Relaxed surfaces of MgZn4Te5 (P3m1)

Miller indices refer to the conventional cell with roughly a = 4.4 Å, c = 36.4 Å. A slab's termination, or an adsorbate's site, needn't be the most stable one. Unless it was free, the lattice is the bulk crystal's, which may come from another functional.

A (11-20) slab (10 Mg, 50 Te and 40 Zn atoms), relaxed in r2SCAN+rVV10:
100
Lattice="7.5005 0 0 0 35.871 0 0 0 22.9808" pbc="T T F"
Te 2.679 6.278 6.735
Te 2.7 34.795 6.736
Te 7.378 2.824 6.972
Te 7.354 10.17 6.993
Te 7.426 31.306 7.042
Te 2.581 13.647 7.057
Te 7.393 17.171 7.062
Te 2.585 20.707 7.063
Te 7.41 24.252 7.063
Te 2.611 27.778 7.055
Mg 0.428 0.202 7.45
Mg 0.4 7.542 7.46
Zn 2.092 3.952 7.643
Zn 2.133 32.471 7.666
Zn 2.058 11.238 7.75
Zn 0.384 14.756 7.769
Zn 2.083 18.294 7.772
Zn 0.398 21.837 7.772
Zn 2.103 25.369 7.77
Zn 0.422 28.9 7.762
Mg 3.706 7.182 9.135
Mg 3.719 35.755 9.121
Zn 6.272 3.541 9.239
Te 6.282 6.215 9.217
Te 6.297 34.783 9.219
Te 3.717 2.717 9.296
Te 3.731 10.007 9.326
Zn 6.266 10.894 9.269
Zn 3.678 14.445 9.294
Zn 6.296 17.987 9.293
Zn 3.686 21.526 9.292
Zn 6.31 25.075 9.291
Zn 3.698 28.622 9.281
Te 3.772 31.291 9.331
Zn 6.313 32.116 9.265
Te 6.2 13.564 9.35
Te 3.771 17.109 9.354
Te 6.21 20.651 9.353
Te 3.787 24.19 9.355
Te 6.225 27.739 9.351
Te 7.453 2.722 11.49
Zn 2.481 3.571 11.49
Te 2.55 6.228 11.49
Mg 7.469 7.215 11.49
Te 7.459 10.022 11.49
Zn 2.477 10.889 11.49
Te 2.479 13.553 11.49
Zn 7.472 14.439 11.49
Te 7.495 17.102 11.49
Zn 2.499 17.991 11.49
Te 2.484 20.65 11.49
Zn 7.48 21.538 11.49
Te 0.011 24.198 11.49
Zn 2.518 25.083 11.49
Te 2.506 27.745 11.49
Zn 7.497 28.623 11.49
Te 0.006 31.285 11.49
Zn 2.518 32.164 11.49
Te 2.57 34.821 11.49
Mg 7.484 35.79 11.49
Te 6.2 13.564 13.631
Te 3.771 17.109 13.627
Te 6.21 20.651 13.628
Te 3.787 24.19 13.626
Te 6.225 27.739 13.629
Te 3.772 31.291 13.65
Te 3.717 2.717 13.685
Zn 6.272 3.541 13.742
Te 3.731 10.007 13.655
Zn 6.266 10.894 13.712
Zn 3.678 14.445 13.687
Zn 6.296 17.987 13.688
Zn 3.686 21.526 13.689
Zn 6.31 25.075 13.69
Zn 3.698 28.622 13.7
Zn 6.313 32.116 13.716
Te 6.282 6.215 13.763
Mg 3.706 7.182 13.846
Te 6.297 34.783 13.762
Mg 3.719 35.755 13.86
Zn 2.058 11.238 15.231
Zn 0.384 14.756 15.212
Zn 2.083 18.294 15.209
Zn 0.398 21.837 15.209
Zn 2.103 25.369 15.211
Zn 0.422 28.9 15.219
Zn 2.092 3.952 15.338
Zn 2.133 32.471 15.314
Mg 0.428 0.202 15.531
Mg 0.4 7.542 15.521
Te 2.581 13.647 15.924
Te 7.393 17.171 15.919
Te 2.585 20.707 15.918
Te 7.41 24.252 15.918
Te 2.611 27.778 15.926
Te 7.426 31.306 15.938
Te 7.378 2.824 16.009
Te 7.354 10.17 15.987
Te 2.679 6.278 16.246
Te 2.7 34.795 16.244

A (10-10) slab (6 Mg, 30 Te and 24 Zn atoms), relaxed in r2SCAN+rVV10 with the first 20 atoms held:
60
Lattice="4.3304 0 0 0 35.871 0 0 0 23.0706" pbc="T T F"
Te 2.165 2.781 10.91
Mg 2.165 7.38 10.91
Te 2.165 10.171 10.91
Zn 2.165 14.57 10.91
Te 2.165 17.211 10.91
Zn 2.165 21.601 10.91
Te 2.165 24.242 10.91
Zn 2.165 28.631 10.91
Te 2.165 31.272 10.91
Mg 2.165 35.861 10.91
Zn 0 3.666 12.16
Te 0 6.3 12.16
Zn 0 11.059 12.16
Te 0 13.698 12.16
Zn 0 18.086 12.16
Te 0 20.727 12.16
Zn 0 25.116 12.16
Te 0 27.757 12.16
Zn 0 32.143 12.16
Te 0 34.78 12.16
Te 0 3.023 6.974
Te 0 10.402 6.963
Te 0 17.356 7.017
Te 0 24.391 7.019
Te 0 31.432 7.029
Mg 0 0.432 7.62
Mg 0 7.811 7.609
Zn 0 14.978 7.833
Zn 0 22.014 7.83
Zn 0 29.053 7.834
Te 2.165 6.347 8.313
Te 2.165 34.826 8.3
Zn 2.165 3.593 8.354
Zn 2.165 10.941 8.353
Te 2.165 13.674 8.427
Zn 2.165 17.981 8.371
Te 2.165 20.705 8.419
Zn 2.165 25.018 8.375
Te 2.165 27.74 8.415
Zn 2.165 32.082 8.375
Te 0 10.065 14.643
Te 0 2.752 14.66
Zn 0 14.444 14.7
Te 0 17.171 14.654
Zn 0 21.508 14.695
Te 0 24.233 14.658
Zn 0 28.588 14.687
Te 0 31.321 14.67
Mg 0 7.167 14.829
Mg 0 35.718 14.816
Zn 2.165 11.393 15.235
Zn 2.165 18.485 15.241
Zn 2.165 25.556 15.231
Zn 2.165 4.081 15.311
Zn 2.165 32.648 15.305
Te 2.165 13.776 16.038
Te 2.165 20.867 16.044
Te 2.165 27.939 16.033
Te 2.165 6.383 16.321
Te 2.165 34.95 16.315

A (01-15) slab (8 Mg, 40 Te and 32 Zn atoms), relaxed in r2SCAN+rVV10 with the first 30 atoms held:
80
Lattice="4.3304 0 0 -2.1652 40.4764 0 0 0 27.2282" pbc="T T F"
Te 0 14.456 11.996
Te 2.165 6.163 12.099
Te 2.165 22.422 12.063
Te 0 30.39 12.13
Te 2.165 38.351 12.2
Te 2.165 10.751 12.522
Te 0 2.465 12.621
Te 0 18.728 12.584
Te 2.165 26.696 12.65
Te 0 34.664 12.717
Zn 0 12.117 13.218
Zn 2.165 3.828 13.319
Zn 2.165 20.082 13.286
Zn 0 28.049 13.353
Zn 2.165 36.015 13.421
Mg 2.165 8.278 13.815
Zn 0 16.387 13.807
Zn 2.165 24.355 13.874
Zn 0 32.323 13.94
Mg 2.165 40.467 13.915
Te 2.165 16.193 15.319
Te 0 7.9 15.423
Te 0 24.159 15.387
Te 2.165 32.127 15.453
Te 0 40.088 15.523
Te 0 12.489 15.845
Te 2.165 4.202 15.945
Te 2.165 20.465 15.907
Te 0 28.433 15.974
Te 2.165 36.401 16.04
Te 2.165 12.808 8.531
Te 0 4.321 8.646
Te 0 20.845 8.566
Te 2.165 28.821 8.696
Te 0 36.54 8.739
Te 0 8.921 8.9
Zn 0 11.568 9.045
Te 2.165 16.901 8.973
Zn 2.165 19.536 8.976
Te 2.165 0.673 9.098
Te 0 24.885 9.053
Zn 0 27.521 9.065
Te 2.165 32.898 9.223
Zn 0 1.783 10.007
Zn 2.165 9.911 10.101
Zn 0 34.042 10.087
Zn 0 17.819 10.208
Zn 2.165 25.939 10.212
Mg 2.165 3.735 10.255
Mg 0 6.481 10.387
Mg 2.165 35.954 10.351
Zn 2.165 14.545 10.547
Mg 0 38.715 10.476
Zn 0 22.564 10.613
Zn 2.165 30.69 10.68
Zn 2.165 13.847 16.59
Zn 0 5.552 16.709
Zn 0 21.816 16.656
Zn 2.165 29.76 16.728
Zn 0 37.715 16.818
Zn 2.165 18.122 17.244
Zn 0 26.084 17.308
Mg 0 10.014 17.381
Zn 2.165 34.027 17.375
Mg 2.165 1.704 17.481
Te 0 17.974 18.687
Te 2.165 25.956 18.757
Te 0 33.97 18.827
Te 2.165 9.91 19.018
Zn 0 15.451 18.975
Zn 2.165 23.434 19.046
Te 0 1.694 19.116
Zn 2.165 7.371 19.09
Zn 0 31.443 19.117
Te 2.165 14.014 19.168
Te 0 22 19.235
Zn 2.165 39.627 19.188
Te 0 5.894 19.251
Te 2.165 30.011 19.303
Te 0 38.155 19.349

A (11-21) slab (10 Mg, 50 Te and 40 Zn atoms), relaxed in r2SCAN+rVV10 with the first 37 atoms held:
100
Lattice="7.5005 0 0 3.7502 35.9363 0 0 0 24.9672" pbc="T T F"
Te 7.5 2.515 10.613
Zn 2.5 3.399 10.666
Te 2.5 6.028 10.825
Mg 7.5 7.106 10.89
Te 7.5 9.892 11.058
Zn 2.5 10.778 11.112
Te 2.5 13.412 11.271
Zn 7.5 14.283 11.323
Te 7.5 16.919 11.483
Zn 2.5 17.792 11.535
Te 2.5 20.428 11.694
Zn 7.5 21.301 11.747
Te 7.5 23.937 11.906
Zn 10.001 24.809 11.959
Te 10.001 27.445 12.118
Zn 7.5 28.319 12.171
Te 7.5 30.955 12.33
Zn 10.001 31.824 12.382
Te 10.001 34.456 12.541
Mg 7.5 35.535 12.606
Te 3.75 2.385 12.774
Zn 6.25 3.268 12.828
Te 6.25 5.897 12.986
Mg 3.75 6.975 13.051
Te 3.75 9.761 13.22
Zn 6.25 10.647 13.273
Te 6.25 13.281 13.432
Zn 3.75 14.153 13.485
Te 3.75 16.789 13.644
Zn 6.25 17.661 13.696
Te 6.25 20.298 13.856
Zn 3.75 21.17 13.908
Te 3.75 23.806 14.067
Zn 6.25 24.679 14.12
Te 6.25 27.315 14.279
Zn 3.75 28.188 14.332
Te 3.75 30.824 14.491
Te 7.412 16.979 7.074
Te 2.617 20.732 7.277
Te 7.407 24.268 7.476
Zn 9.396 18.302 7.729
Te 10.107 27.78 7.695
Te 10.17 34.833 7.84
Te 7.423 31.307 7.906
Zn 7.93 21.813 8.044
Zn 9.598 25.327 8.263
Te 3.646 2.818 8.364
Te 6.47 6.294 8.42
Zn 7.922 28.855 8.475
Mg 4.152 0.146 8.619
Zn 9.62 32.441 8.606
Te 3.569 10.085 8.81
Te 6.385 13.574 9.033
Zn 5.863 3.9 9.088
Mg 4.13 7.438 9.119
Zn 6.376 17.882 9.192
Te 3.78 17.149 9.331
Zn 3.729 21.389 9.535
Zn 5.749 11.177 9.574
Te 6.254 20.544 9.57
Zn 4.159 14.647 9.671
Zn 6.302 24.926 9.747
Te 3.78 24.056 9.782
Te 6.223 27.59 9.986
Zn 3.697 28.467 9.967
Te 3.77 31.14 10.174
Zn 6.311 31.971 10.175
Te 6.28 34.651 10.296
Mg 11.198 35.608 10.283
Zn 6.285 31.68 14.582
Te 6.268 34.361 14.784
Mg 3.69 35.324 14.92
Te 7.491 2.259 14.96
Zn 2.559 3.064 15.06
Te 2.553 5.765 15.247
Te 7.513 9.49 15.337
Zn 2.033 17.862 15.277
Mg 7.45 6.631 15.388
Te 2.31 13.088 15.45
Zn 2.514 10.383 15.451
Zn 7.931 21.392 15.505
Zn 7.34 14.268 15.637
Zn 9.567 24.901 15.716
Zn 7.944 28.407 15.925
Te 7.307 16.81 15.988
Te 2.62 20.212 16.102
Zn 9.616 31.945 16.203
Te 7.369 23.749 16.323
Te 10.14 27.256 16.535
Mg 7.895 35.529 16.639
Zn 5.856 3.365 16.689
Te 7.404 30.766 16.767
Zn 5.956 10.609 17.042
Zn 4.213 13.233 17.004
Mg 4.145 6.967 17.1
Te 3.643 2.203 17.287
Te 10.182 34.227 17.25
Te 6.417 5.652 17.747
Te 3.67 9.625 17.697
Te 6.482 13.023 17.902

A (11-21) slab (10 Mg, 50 Te and 40 Zn atoms), relaxed in r2SCAN+rVV10 with the first 38 atoms held:
100
Lattice="7.5005 0 0 3.7502 35.9363 0 0 0 24.9672" pbc="T T F"
Zn 2.5 3.399 10.455
Te 2.5 6.028 10.613
Mg 7.5 7.106 10.678
Te 7.5 9.892 10.847
Zn 2.5 10.778 10.9
Te 2.5 13.412 11.059
Zn 7.5 14.283 11.112
Te 7.5 16.919 11.271
Zn 2.5 17.792 11.323
Te 2.5 20.428 11.483
Zn 7.5 21.301 11.535
Te 7.5 23.937 11.694
Zn 10.001 24.809 11.747
Te 10.001 27.445 11.906
Zn 7.5 28.319 11.959
Te 7.5 30.955 12.118
Zn 10.001 31.824 12.17
Te 10.001 34.456 12.329
Mg 7.5 35.535 12.394
Te 3.75 2.385 12.563
Zn 6.25 3.268 12.616
Te 6.25 5.897 12.775
Mg 3.75 6.975 12.84
Te 3.75 9.761 13.008
Zn 6.25 10.647 13.061
Te 6.25 13.281 13.22
Zn 3.75 14.153 13.273
Te 3.75 16.789 13.432
Zn 6.25 17.661 13.485
Te 6.25 20.298 13.644
Zn 3.75 21.17 13.696
Te 3.75 23.806 13.856
Zn 6.25 24.679 13.908
Te 6.25 27.315 14.067
Zn 3.75 28.188 14.12
Te 3.75 30.824 14.279
Zn 6.25 31.694 14.332
Te 6.25 34.325 14.491
Te 2.583 20.492 7.08
Te 7.384 24.257 7.277
Te 10.101 27.785 7.474
Te 10.169 34.832 7.619
Zn 8.103 21.826 7.726
Te 7.416 31.306 7.689
Zn 9.575 25.332 8.046
Te 3.637 2.824 8.145
Te 6.467 6.299 8.206
Zn 7.913 28.851 8.259
Mg 4.156 0.151 8.408
Zn 9.615 32.439 8.387
Te 3.585 10.108 8.593
Te 6.408 13.583 8.823
Zn 5.856 3.9 8.874
Mg 4.132 7.446 8.916
Te 3.614 17.094 9.03
Zn 3.627 21.397 9.195
Zn 5.787 11.162 9.332
Te 6.223 20.663 9.328
Zn 6.272 24.915 9.536
Zn 4.234 14.697 9.574
Te 3.751 24.059 9.57
Zn 5.842 18.163 9.677
Zn 3.693 28.465 9.746
Te 6.218 27.586 9.777
Te 3.766 31.141 9.96
Zn 6.31 31.969 9.96
Te 6.283 34.653 10.077
Mg 11.199 35.598 10.065
Te 7.483 2.506 10.402
Te 7.49 2.249 14.739
Mg 3.687 35.323 14.704
Zn 2.548 3.073 14.842
Te 2.535 5.766 15.026
Mg 7.442 6.678 15.18
Te 7.492 9.547 15.156
Zn 2.539 10.371 15.288
Te 2.46 13.058 15.329
Zn 7.966 21.373 15.278
Zn 7.469 13.939 15.444
Te 7.69 16.628 15.459
Zn 9.57 24.899 15.508
Zn 2.675 17.786 15.64
Zn 7.94 28.416 15.711
Te 2.696 20.327 15.993
Zn 9.606 31.947 15.983
Te 7.378 23.722 16.105
Te 10.133 27.256 16.325
Mg 7.866 35.5 16.372
Zn 5.85 3.345 16.467
Te 7.386 30.779 16.527
Zn 5.83 10.67 16.806
Mg 4.14 6.933 16.896
Zn 4.043 14.124 17.04
Zn 5.781 16.796 17.002
Te 10.162 34.23 17.028
Te 3.635 2.176 17.052
Te 6.422 5.627 17.522
Te 3.636 9.56 17.524
Te 6.312 13.077 17.638
Te 3.523 16.538 17.91

A (11-22) slab (10 Mg, 50 Te and 40 Zn atoms), relaxed in r2SCAN+rVV10 with the first 40 atoms held:
100
Lattice="7.5005 0 0 0 36.1315 0 0 0 25.2158" pbc="T T F"
Te 6.25 5.476 10.616
Te 0 23.548 10.617
Mg 3.75 6.548 10.745
Zn 2.5 24.416 10.721
Te 2.5 27.038 11.038
Te 3.75 9.319 11.08
Zn 0 27.906 11.143
Zn 6.25 10.201 11.186
Te 6.25 12.82 11.502
Te 0 30.528 11.459
Zn 3.75 13.687 11.607
Zn 2.5 31.393 11.564
Te 3.75 16.309 11.924
Te 2.5 34.01 11.88
Zn 6.25 17.177 12.028
Mg 0 35.083 12.009
Te 0 1.723 12.344
Te 6.25 19.799 12.345
Zn 2.5 2.602 12.45
Zn 3.75 20.666 12.45
Te 2.5 5.217 12.765
Te 3.75 23.288 12.766
Mg 0 6.289 12.895
Zn 6.25 24.156 12.871
Te 0 9.06 13.229
Te 6.25 26.778 13.187
Zn 2.5 9.941 13.336
Zn 3.75 27.647 13.292
Te 3.75 30.268 13.609
Te 2.5 12.561 13.652
Zn 6.25 31.133 13.713
Zn 0 13.427 13.757
Te 6.25 33.751 14.029
Te 0 16.049 14.073
Zn 2.5 16.917 14.178
Mg 3.75 34.824 14.159
Te 3.75 1.464 14.493
Te 2.5 19.539 14.494
Zn 6.25 2.342 14.599
Zn 0 20.407 14.599
Te 7.451 30.918 7.067
Te 2.709 34.674 7.188
Te 3.653 16.646 7.525
Zn 1.925 32.271 7.704
Te 7.414 2.412 7.904
Te 6.363 20.37 7.958
Mg 0.415 35.837 8.01
Te 2.715 5.884 8.238
Zn 5.642 17.916 8.261
Te 3.599 23.864 8.405
Zn 2.117 3.439 8.744
Te 7.322 9.652 8.849
Zn 4.174 21.396 8.791
Te 6.367 27.371 8.822
Mg 0.373 6.978 8.997
Zn 5.769 24.931 9.22
Zn 6.385 31.66 9.233
Te 2.64 13.117 9.28
Te 3.776 30.949 9.307
Zn 4.141 28.416 9.523
Te 6.314 34.351 9.648
Zn 2.002 10.688 9.673
Zn 2.616 17.399 9.699
Mg 3.719 35.257 9.671
Te 0.024 16.661 9.791
Zn 0.412 14.14 9.981
Te 3.736 1.961 10.196
Zn 6.277 2.799 10.219
Te 2.498 20.035 10.244
Zn 7.482 20.898 10.245
Te 0.055 23.032 14.888
Te 6.285 4.994 15.023
Zn 2.569 23.849 15.024
Mg 3.675 5.812 15.205
Te 2.319 26.529 15.216
Te 3.759 8.67 15.333
Zn 2.086 31.311 15.341
Zn 7.334 27.678 15.433
Zn 6.265 9.539 15.492
Te 6.058 12.248 15.652
Zn 5.786 17.019 15.767
Zn 3.587 13.411 15.913
Te 7.34 30.197 15.945
Mg 0.383 34.849 15.93
Zn 4.186 20.525 16.194
Zn 2.082 2.45 16.275
Te 3.559 15.937 16.416
Te 2.695 33.552 16.438
Te 6.373 19.328 16.737
Zn 5.959 23.973 16.657
Zn 4.235 26.645 16.749
Te 7.358 1.278 16.756
Mg 0.396 6.035 16.953
Zn 2.206 9.684 17.099
Zn 0.452 12.286 17.223
Te 3.703 22.871 17.184
Te 2.658 4.662 17.492
Te 7.421 8.665 17.697
Te 6.484 26.337 17.656
Te 2.725 12.048 18.102

A (01-11) slab (6 Mg, 30 Te and 24 Zn atoms), relaxed in r2SCAN+rVV10 with the first 24 atoms held:
60
Lattice="4.3304 0 0 -2.1652 36.0665 0 0 0 26.3708" pbc="T T F"
Zn 0 11.519 10.982
Te 0 31.883 11.367
Te 0 6.786 11.477
Zn 0 29.256 11.642
Zn 0 4.166 11.751
Te 0 24.89 12.098
Te 2.165 35.501 12.246
Zn 0 22.264 12.373
Zn 2.165 32.879 12.52
Te 0 17.898 12.829
Te 2.165 28.516 12.976
Zn 0 15.271 13.104
Zn 2.165 25.89 13.251
Te 0 10.896 13.561
Te 2.165 21.524 13.707
Mg 0 8.12 13.851
Zn 2.165 18.897 13.982
Te 0 3.546 14.33
Te 2.165 14.533 14.438
Mg 0 0.77 14.62
Zn 2.165 11.909 14.712
Te 2.165 32.273 15.097
Te 2.165 7.176 15.207
Zn 2.165 29.646 15.372
Te 2.165 31.918 7.566
Te 2.165 24.723 8.231
Te 0 35.585 8.328
Zn 2.165 29.588 8.582
Zn 0 32.728 8.818
Mg 0 1.18 8.914
Te 2.165 17.701 8.934
Te 0 28.248 9.189
Zn 2.165 22.432 9.277
Zn 0 25.499 9.508
Te 2.165 10.721 9.677
Zn 2.165 15.42 9.978
Te 0 21.164 9.965
Zn 0 18.448 10.234
Te 2.165 3.103 10.309
Mg 2.165 8.224 10.608
Te 0 14.184 10.695
Mg 2.165 0.368 11.005
Zn 2.165 4.545 15.541
Zn 0 33.696 15.533
Te 2.165 25.27 15.824
Te 2.165 0.044 16.174
Zn 2.165 22.566 16.151
Zn 0 26.649 16.25
Te 2.165 18.244 16.552
Te 0 29.102 16.776
Zn 2.165 15.531 16.9
Zn 0 19.612 17
Te 2.165 11.176 17.268
Te 0 22.065 17.555
Zn 0 12.549 17.723
Mg 2.165 8.275 17.805
Te 2.165 3.907 18.04
Te 0 15.009 18.287
Zn 0 5.331 18.468
Te 0 7.725 19.346

A (10-10) slab (10 Mg, 50 Te and 40 Zn atoms), relaxed in r2SCAN+rVV10 with the first 40 atoms held:
100
Lattice="4.3304 0 0 0 35.871 0 0 0 30.5711" pbc="T T F"
Zn 0 3.666 12.16
Te 0 6.3 12.16
Zn 0 11.059 12.16
Te 0 13.698 12.16
Zn 0 18.086 12.16
Te 0 20.727 12.16
Zn 0 25.116 12.16
Te 0 27.757 12.16
Zn 0 32.143 12.16
Te 0 34.78 12.16
Te 0 2.781 14.66
Mg 0 7.38 14.66
Te 0 10.171 14.66
Zn 0 14.57 14.66
Te 0 17.211 14.66
Zn 0 21.601 14.66
Te 0 24.242 14.66
Zn 0 28.631 14.66
Te 0 31.272 14.66
Mg 0 35.861 14.66
Zn 2.165 3.666 15.911
Te 2.165 6.3 15.911
Zn 2.165 11.059 15.911
Te 2.165 13.698 15.911
Zn 2.165 18.086 15.911
Te 2.165 20.727 15.911
Zn 2.165 25.116 15.911
Te 2.165 27.757 15.911
Zn 2.165 32.143 15.911
Te 2.165 34.78 15.911
Te 2.165 2.781 18.411
Mg 2.165 7.38 18.411
Te 2.165 10.171 18.411
Zn 2.165 14.57 18.411
Te 2.165 17.211 18.411
Zn 2.165 21.601 18.411
Te 2.165 24.242 18.411
Zn 2.165 28.631 18.411
Te 2.165 31.272 18.411
Mg 2.165 35.861 18.411
Te 0 3.017 6.944
Te 0 10.43 6.972
Te 0 17.362 7.041
Te 0 24.392 7.039
Te 0 31.406 7.017
Mg 0 0.426 7.577
Mg 0 7.833 7.581
Zn 0 14.984 7.862
Zn 0 22.015 7.857
Zn 0 29.038 7.856
Te 2.165 6.345 8.242
Te 2.165 34.812 8.244
Zn 2.165 3.586 8.326
Zn 2.165 10.95 8.373
Zn 2.165 17.989 8.392
Zn 2.165 25.019 8.392
Zn 2.165 32.068 8.352
Te 2.165 13.685 8.466
Te 2.165 20.713 8.459
Te 2.165 27.74 8.461
Mg 2.165 7.339 10.841
Mg 2.165 35.836 10.846
Te 2.165 2.784 10.879
Te 2.165 10.147 10.915
Te 2.165 17.223 10.933
Te 2.165 24.253 10.931
Te 2.165 31.306 10.904
Zn 2.165 14.591 10.953
Zn 2.165 21.62 10.957
Zn 2.165 28.665 10.956
Zn 0 3.706 19.634
Zn 0 11.049 19.637
Te 0 13.686 19.642
Zn 0 18.103 19.623
Te 0 20.737 19.643
Zn 0 25.151 19.617
Te 0 27.788 19.65
Zn 0 32.223 19.615
Te 0 6.345 19.782
Te 0 34.863 19.787
Te 0 2.782 22.148
Te 0 10.077 22.135
Te 0 17.181 22.119
Te 0 24.253 22.12
Te 0 31.353 22.128
Zn 0 14.453 22.179
Zn 0 21.528 22.178
Zn 0 28.628 22.181
Mg 0 7.182 22.447
Mg 0 35.757 22.447
Zn 2.165 11.408 22.726
Zn 2.165 18.495 22.715
Zn 2.165 25.576 22.702
Zn 2.165 4.101 22.836
Zn 2.165 32.664 22.814
Te 2.165 13.794 23.52
Te 2.165 20.877 23.521
Te 2.165 27.955 23.515
Te 2.165 6.374 23.922
Te 2.165 34.931 23.913

A (11-20) slab (16 Mg, 80 Te and 64 Zn atoms), relaxed in r2SCAN+rVV10 with the first 40 atoms held:
160
Lattice="7.5005 0 0 0 35.871 0 0 0 29.4764" pbc="T T F"
Te 3.75 2.781 13.656
Zn 6.25 3.666 13.656
Te 6.25 6.3 13.656
Mg 3.75 7.38 13.656
Te 3.75 10.171 13.656
Zn 6.25 11.059 13.656
Te 6.25 13.698 13.656
Zn 3.75 14.57 13.656
Te 3.75 17.211 13.656
Zn 6.25 18.086 13.656
Te 6.25 20.727 13.656
Zn 3.75 21.601 13.656
Te 3.75 24.242 13.656
Zn 6.25 25.116 13.656
Te 6.25 27.757 13.656
Zn 3.75 28.631 13.656
Te 3.75 31.272 13.656
Zn 6.25 32.143 13.656
Te 6.25 34.78 13.656
Mg 3.75 35.861 13.656
Te 0 2.781 15.821
Zn 2.5 3.666 15.821
Te 2.5 6.3 15.821
Mg 0 7.38 15.821
Te 0 10.171 15.821
Zn 2.5 11.059 15.821
Te 2.5 13.698 15.821
Zn 0 14.57 15.821
Te 0 17.211 15.821
Zn 2.5 18.086 15.821
Te 2.5 20.727 15.821
Zn 0 21.601 15.821
Te 0 24.242 15.821
Zn 2.5 25.116 15.821
Te 2.5 27.757 15.821
Zn 0 28.631 15.821
Te 0 31.272 15.821
Zn 2.5 32.143 15.821
Te 2.5 34.78 15.821
Mg 0 35.861 15.821
Te 2.705 6.341 6.66
Te 2.715 34.82 6.665
Te 7.424 2.877 6.963
Te 7.387 10.253 7.004
Te 2.604 13.734 7.076
Te 7.404 17.244 7.084
Te 2.596 20.775 7.084
Te 7.412 24.309 7.085
Te 2.617 27.823 7.071
Te 7.441 31.346 7.055
Mg 0.459 0.242 7.404
Mg 0.435 7.609 7.411
Zn 2.134 4.026 7.62
Zn 2.151 32.519 7.663
Zn 2.088 11.323 7.766
Zn 0.404 14.832 7.795
Zn 2.094 18.365 7.798
Zn 0.409 21.899 7.798
Zn 2.106 25.421 7.797
Zn 0.43 28.944 7.788
Mg 3.743 7.269 9.043
Mg 3.744 35.819 9.027
Zn 6.303 3.611 9.217
Te 6.311 6.291 9.168
Te 6.313 34.842 9.175
Te 3.748 2.785 9.284
Te 3.754 10.092 9.347
Zn 6.287 10.977 9.273
Zn 3.709 14.535 9.305
Zn 6.301 18.065 9.307
Zn 3.704 21.593 9.306
Zn 6.304 25.131 9.307
Zn 3.713 28.676 9.288
Te 3.78 31.341 9.347
Zn 6.317 32.173 9.265
Te 6.225 13.647 9.386
Te 3.779 17.193 9.392
Te 6.226 20.723 9.391
Te 3.786 24.249 9.394
Te 6.233 27.79 9.387
Te 2.566 6.317 11.377
Mg 0.003 7.316 11.436
Te 2.561 34.86 11.364
Te 7.49 2.792 11.468
Zn 2.505 3.669 11.482
Te 7.485 10.122 11.494
Zn 2.483 11.013 11.5
Te 2.504 13.662 11.505
Zn 0.012 14.55 11.514
Te 0.002 17.196 11.508
Zn 2.492 18.085 11.523
Te 2.498 20.726 11.507
Zn 0.007 21.613 11.526
Te 0.008 24.255 11.505
Zn 2.5 25.143 11.526
Te 2.505 27.787 11.491
Zn 0.009 28.674 11.531
Te 0.013 31.323 11.488
Zn 2.517 32.213 11.513
Mg 7.497 35.855 11.454
Zn 3.759 28.674 17.945
Te 3.739 2.792 18.008
Zn 6.255 3.669 17.995
Mg 3.753 7.316 18.041
Te 3.735 10.122 17.982
Zn 6.233 11.013 17.976
Te 6.254 13.662 17.972
Zn 3.762 14.55 17.963
Te 3.752 17.196 17.969
Zn 6.242 18.085 17.953
Te 6.248 20.726 17.97
Zn 3.757 21.613 17.95
Te 3.758 24.255 17.971
Zn 6.25 25.143 17.95
Te 6.255 27.787 17.985
Te 3.763 31.323 17.988
Zn 6.267 32.213 17.964
Mg 3.747 35.855 18.023
Te 6.317 6.317 18.099
Te 6.311 34.86 18.112
Te 0.004 10.092 20.13
Te 2.475 13.647 20.091
Te 0.029 17.193 20.084
Te 2.475 20.723 20.086
Te 0.035 24.249 20.083
Te 2.483 27.79 20.09
Te 0.029 31.341 20.129
Te 7.498 2.785 20.193
Zn 2.537 10.977 20.204
Zn 7.459 14.535 20.172
Zn 2.55 18.065 20.169
Zn 7.455 21.593 20.17
Zn 2.553 25.131 20.17
Zn 7.463 28.676 20.188
Zn 2.566 32.173 20.212
Zn 2.553 3.611 20.26
Te 2.561 6.291 20.309
Te 2.563 34.842 20.301
Mg 7.493 7.269 20.433
Mg 7.494 35.819 20.449
Zn 5.839 11.323 21.71
Zn 4.154 14.832 21.682
Zn 5.844 18.365 21.678
Zn 4.159 21.899 21.678
Zn 5.857 25.421 21.679
Zn 4.18 28.944 21.688
Zn 5.901 32.519 21.813
Zn 5.884 4.026 21.857
Mg 4.209 0.242 22.072
Mg 4.185 7.609 22.065
Te 6.355 13.734 22.401
Te 3.654 17.244 22.392
Te 6.347 20.775 22.393
Te 3.661 24.309 22.392
Te 6.367 27.823 22.405
Te 3.691 31.346 22.421
Te 3.674 2.877 22.514
Te 3.637 10.253 22.473
Te 6.455 6.341 22.816
Te 6.466 34.82 22.812
